Relaxed structures from a DFT study of the etch step CH3F(g) → CH3 (on 1 O) + F (on 1 Ir) (CH3F breaking its C-F bond) on bare IrO2(110)

They can include metastable forms and reference structures, such as a clean host or a free molecule. Learned potentials proposed many of the starting structures, and made any amorphous part.

A slab (CFH3Ir36O72), relaxed in r2SCAN+rVV10 with the first 36 atoms held:
113
Lattice="11.395 0 0 -4.3741 10.5221 0 0 0 25" pbc="T T F"
O 0 0 6
O 8.767 1.754 6
O 6.139 3.507 6
O 3.511 5.261 6
O 0.882 7.015 6
O -1.746 8.768 6
O 2.398 0.747 7.21
Ir 4.383 0.877 7.21
Ir 10.081 0.877 7.21
O 6.369 1.006 7.21
O -0.23 2.501 7.21
Ir 1.755 2.631 7.21
Ir 7.453 2.631 7.21
O 3.741 2.76 7.21
O 8.537 4.255 7.21
Ir -0.873 4.384 7.21
Ir 4.825 4.384 7.21
O 1.113 4.513 7.21
O 5.908 6.008 7.21
Ir 2.196 6.138 7.21
Ir 7.894 6.138 7.21
O -1.516 6.267 7.21
O 3.28 7.762 7.21
Ir -0.432 7.891 7.21
Ir 5.266 7.891 7.21
O 7.251 8.021 7.21
O 0.652 9.516 7.21
Ir -3.06 9.645 7.21
Ir 2.638 9.645 7.21
O 4.623 9.774 7.21
O 0 0 8.419
O 8.767 1.754 8.419
O 6.139 3.507 8.419
O 3.511 5.261 8.419
O 0.882 7.015 8.419
O -1.746 8.768 8.419
O 4.241 0.665 9.123
O 1.613 2.416 9.122
O -1.004 4.194 9.126
O 7.752 5.923 9.123
O 5.14 7.697 9.125
O 2.493 9.432 9.122
O 6.739 1.561 10.273
Ir 3.027 1.689 10.339
O 4.11 3.315 10.273
Ir 0.4 3.442 10.339
O 1.483 5.067 10.275
Ir 9.162 5.197 10.342
O -1.151 6.82 10.28
Ir 6.538 6.949 10.341
O 7.623 8.57 10.278
Ir 3.908 8.705 10.337
O 4.993 10.33 10.274
Ir 1.28 10.458 10.338
O 1.943 0.064 10.449
Ir 8.723 1.687 10.367
O -0.686 1.818 10.445
Ir 6.094 3.442 10.366
O 8.082 3.569 10.436
Ir 3.466 5.195 10.367
O 5.45 5.326 10.437
Ir 0.837 6.948 10.369
O 2.824 7.079 10.445
Ir -1.79 8.702 10.369
O 0.196 8.832 10.449
Ir 6.977 10.455 10.369
O 4.448 0.976 11.556
O 1.814 2.719 11.556
O -0.811 4.472 11.555
O 7.889 6.132 11.571
O 5.331 7.993 11.551
O 2.698 9.736 11.554
O 8.668 1.605 12.32
O 6.038 3.36 12.318
O 3.41 5.112 12.32
O 0.785 6.866 12.32
O -1.845 8.62 12.32
O 6.921 10.377 12.321
Ir 5.154 7.731 13.449
O 2.294 0.595 13.522
Ir 4.275 0.718 13.457
O -0.334 2.346 13.524
Ir 1.647 2.472 13.458
Ir 7.346 2.473 13.548
O 8.438 4.092 13.493
Ir -0.98 4.223 13.453
Ir 4.719 4.226 13.548
O 5.796 5.856 13.495
Ir 7.79 5.982 13.484
O 3.176 7.608 13.521
Ir -0.533 7.734 13.546
O 0.549 9.364 13.516
Ir -3.166 9.492 13.546
Ir 2.529 9.486 13.456
Ir 9.972 0.717 13.552
O 6.263 0.849 13.593
O 3.634 2.604 13.597
O 1.004 4.355 13.604
Ir 2.09 5.978 13.552
O -1.617 6.11 13.584
O 7.145 7.869 13.583
O 4.515 9.614 13.6
O 8.671 1.616 14.715
O 6.04 3.36 14.711
O 3.424 5.128 14.716
O 0.79 6.88 14.715
O -1.831 8.639 14.718
O 6.925 10.375 14.719
F 7.732 5.804 15.619
H -2.965 7.633 16.214
H 6.643 7.393 16.316
C 7.623 6.958 16.492
H 7.715 6.547 17.492

A slab (CFH3Ir36O72), relaxed in r2SCAN+rVV10 with the first 36 atoms held:
113
Lattice="11.395 0 0 -4.3741 10.5221 0 0 0 25" pbc="T T F"
O 0 0 6
O 8.767 1.754 6
O 6.139 3.507 6
O 3.511 5.261 6
O 0.882 7.015 6
O -1.746 8.768 6
O 2.398 0.747 7.21
Ir 4.383 0.877 7.21
Ir 10.081 0.877 7.21
O 6.369 1.006 7.21
O -0.23 2.501 7.21
Ir 1.755 2.631 7.21
Ir 7.453 2.631 7.21
O 3.741 2.76 7.21
O 8.537 4.255 7.21
Ir -0.873 4.384 7.21
Ir 4.825 4.384 7.21
O 1.113 4.513 7.21
O 5.908 6.008 7.21
Ir 2.196 6.138 7.21
Ir 7.894 6.138 7.21
O -1.516 6.267 7.21
O 3.28 7.762 7.21
Ir -0.432 7.891 7.21
Ir 5.266 7.891 7.21
O 7.251 8.021 7.21
O 0.652 9.516 7.21
Ir -3.06 9.645 7.21
Ir 2.638 9.645 7.21
O 4.623 9.774 7.21
O 0 0 8.419
O 8.767 1.754 8.419
O 6.139 3.507 8.419
O 3.511 5.261 8.419
O 0.882 7.015 8.419
O -1.746 8.768 8.419
O 4.242 0.664 9.123
O 1.613 2.414 9.122
O -1.004 4.194 9.125
O 7.75 5.923 9.123
O 5.14 7.698 9.126
O 2.494 9.432 9.123
O 6.74 1.561 10.273
Ir 3.027 1.69 10.339
O 4.11 3.315 10.271
Ir 0.4 3.443 10.338
O 1.483 5.069 10.274
Ir 9.162 5.196 10.341
O -1.151 6.821 10.279
Ir 6.538 6.948 10.342
O 7.623 8.57 10.28
Ir 3.907 8.706 10.339
O 4.993 10.33 10.275
Ir 1.28 10.458 10.339
O 1.943 0.064 10.45
Ir 8.724 1.686 10.367
O -0.685 1.818 10.445
Ir 6.095 3.442 10.365
O 8.082 3.568 10.436
Ir 3.466 5.196 10.366
O 5.449 5.326 10.436
Ir 0.837 6.949 10.37
O 2.823 7.08 10.445
Ir -1.79 8.701 10.369
O 0.196 8.833 10.449
Ir 6.977 10.455 10.37
O 4.451 0.977 11.557
O 1.816 2.722 11.555
O -0.807 4.48 11.55
O 7.888 6.126 11.571
O 5.323 7.985 11.555
O 2.698 9.736 11.556
O 8.671 1.604 12.32
O 6.039 3.36 12.316
O 3.411 5.116 12.319
O 0.787 6.87 12.322
O -1.843 8.62 12.32
O 6.924 10.378 12.322
Ir -0.971 4.226 13.45
O 2.301 0.597 13.52
Ir 4.281 0.721 13.459
O -0.327 2.351 13.522
Ir 1.654 2.474 13.457
Ir 7.35 2.474 13.543
O 8.442 4.097 13.493
Ir 4.721 4.232 13.544
O 5.801 5.86 13.491
Ir 7.794 5.987 13.485
O 3.181 7.612 13.522
Ir 5.163 7.736 13.454
O 0.553 9.367 13.517
Ir 2.535 9.489 13.459
Ir 9.98 0.722 13.554
O 6.269 0.851 13.598
O 3.64 2.607 13.596
O 1.011 4.359 13.602
Ir 2.094 5.984 13.552
O -1.612 6.112 13.585
Ir -0.533 7.739 13.551
O 7.148 7.873 13.582
Ir -3.161 9.492 13.551
O 4.522 9.619 13.607
O 8.685 1.639 14.719
O 6.042 3.366 14.713
O 3.426 5.128 14.714
O 0.793 6.882 14.717
O -1.833 8.638 14.714
O 6.936 10.391 14.717
F 7.723 5.998 15.633
H 8.639 4.194 16.01
C 7.946 4.866 16.51
H 6.979 4.393 16.643
H 8.361 5.301 17.413
